Relaxed structures from a DFT study of a free-standing 3.05 nm thick (110) film of Pt (Fm-3m); 22 atomic layers

They can include metastable forms, forms that only their symmetry keeps from distorting, and reference structures, such as a clean host or a free molecule. Many lattices were held, and may come from another functional.

A film (22 Pt atoms), relaxed in PBEsol:
22
Lattice="2.7698 0 0 0 3.9171 0 0 0 44.1" pbc="T T F"
Pt 1.385 1.959 7.635
Pt 0 0 8.806
Pt 1.385 1.959 10.303
Pt 0 0 11.657
Pt 1.385 1.959 13.041
Pt 0 0 14.431
Pt 1.385 1.959 15.808
Pt 0 0 17.198
Pt 1.385 1.959 18.583
Pt 0 0 19.969
Pt 1.385 1.959 21.358
Pt 0 0 22.742
Pt 1.385 1.959 24.131
Pt 0 0 25.517
Pt 1.385 1.959 26.902
Pt 0 0 28.292
Pt 1.385 1.959 29.669
Pt 0 0 31.059
Pt 1.385 1.959 32.443
Pt 0 0 33.797
Pt 1.385 1.959 35.294
Pt 0 0 36.465
